Relaxed structures: LaIrPdGa2

One point defect at a time was put into LaIrPdGa2: Ga vacancy (5-fold site); Pd vacancy. The perfect cell has 30 atoms. Its lattice was held, and the atoms relaxed.

LaIrPdGa2 (P4/nmm), relaxed in PBEsol:
{"group": "P4/nmm", "origin": 2, "cell": {"a": 4.263, "c": 10.358}, "sites": [["Ga", "2b", 0.25, 0.75, 0.5], ["Ga", "2c", 0.25, 0.25, 0.1274], ["Ir", "2c", 0.25, 0.25, 0.367], ["La", "2c", 0.25, 0.25, 0.7441], ["Pd", "2a", 0.25, 0.75, 0]]}

A neutral Ga vacancy (5-fold site) in LaIrPdGa2 (P4/nmm), 30-atom cell, relaxed in PBEsol:
{"group": "Cmm2", "cell": {"a": 6.029, "b": 18.087, "c": 10.358}, "sites": [["Ga", "2b", 0, 0.5, 0.1138], ["Ga", "4c", 0.25, 0.25, 0.4929], ["Ga", "4e", 0, 0.1661, 0.1245], ["Ga", "4e", 0, 0.3343, 0.8689], ["Ga", "8f", 0.2421, 0.0764, 0.5099], ["Ir", "2a", 0, 0, 0.7581], ["Ir", "2b", 0, 0.5, 0.3624], ["Ir", "4e", 0, 0.1576, 0.3693], ["Ir", "4e", 0, 0.3343, 0.6251], ["La", "2a", 0, 0, 0.2424], ["La", "2b", 0, 0.5, 0.7519], ["La", "4e", 0, 0.1623, 0.7429], ["La", "4e", 0, 0.3393, 0.2517], ["Pd", "4c", 0.25, 0.25, 0.9958], ["Pd", "8f", 0.2299, 0.0778, 0.9793]]}

A neutral Ga vacancy (5-fold site) in LaIrPdGa2 (P4/nmm), 30-atom cell, relaxed in r2SCAN:
{"group": "Cmm2", "cell": {"a": 6.127, "b": 18.38, "c": 10.267}, "sites": [["Ga", "2b", 0, 0.5, 0.1139], ["Ga", "4c", 0.25, 0.25, 0.4959], ["Ga", "4e", 0, 0.1664, 0.124], ["Ga", "4e", 0, 0.3349, 0.8709], ["Ga", "8f", 0.2417, 0.0768, 0.5076], ["Ir", "2a", 0, 0, 0.7505], ["Ir", "2b", 0, 0.5, 0.3642], ["Ir", "4e", 0, 0.1594, 0.3712], ["Ir", "4e", 0, 0.3359, 0.6243], ["La", "2a", 0, 0, 0.242], ["La", "2b", 0, 0.5, 0.7508], ["La", "4e", 0, 0.1618, 0.7441], ["La", "4e", 0, 0.34, 0.2509], ["Pd", "4c", 0.25, 0.25, 0.9956], ["Pd", "8f", 0.2291, 0.0775, 0.9806]]}

A neutral Pd vacancy in LaIrPdGa2 (P4/nmm), 30-atom cell, relaxed in PBEsol:
{"group": "C222", "cell": {"a": 6.029, "b": 18.087, "c": 10.358}, "sites": [["Ga", "2c", 0, 0.5, 0.5], ["Ga", "2d", 0, 0, 0.5], ["Ga", "4h", 0, 0.1586, 0.5], ["Ga", "4h", 0, 0.3431, 0.5], ["Ga", "4k", 0.25, 0.25, 0.8559], ["Ga", "8l", 0.2181, 0.081, 0.1064], ["Ir", "4k", 0.25, 0.25, 0.6162], ["Ir", "8l", 0.2424, 0.0781, 0.352], ["La", "4k", 0.25, 0.25, 0.2684], ["La", "8l", 0.2349, 0.4172, 0.7523], ["Pd", "2b", 0, 0.5, 0], ["Pd", "4g", 0, 0.1799, 0], ["Pd", "4g", 0, 0.3346, 0]]}

A neutral Pd vacancy in LaIrPdGa2 (P4/nmm), 30-atom cell, relaxed in r2SCAN:
{"group": "C222", "cell": {"a": 6.127, "b": 18.38, "c": 10.267}, "sites": [["Ga", "2c", 0, 0.5, 0.5], ["Ga", "2d", 0, 0, 0.5], ["Ga", "4h", 0, 0.1594, 0.5], ["Ga", "4h", 0, 0.3423, 0.5], ["Ga", "4k", 0.25, 0.25, 0.8592], ["Ga", "8l", 0.2264, 0.0821, 0.1084], ["Ir", "4k", 0.25, 0.25, 0.6168], ["Ir", "8l", 0.2435, 0.0786, 0.3551], ["La", "4k", 0.25, 0.25, 0.2668], ["La", "8l", 0.2397, 0.4175, 0.7527], ["Pd", "2b", 0, 0.5, 0], ["Pd", "4g", 0, 0.1776, 0], ["Pd", "4g", 0, 0.3334, 0]]}
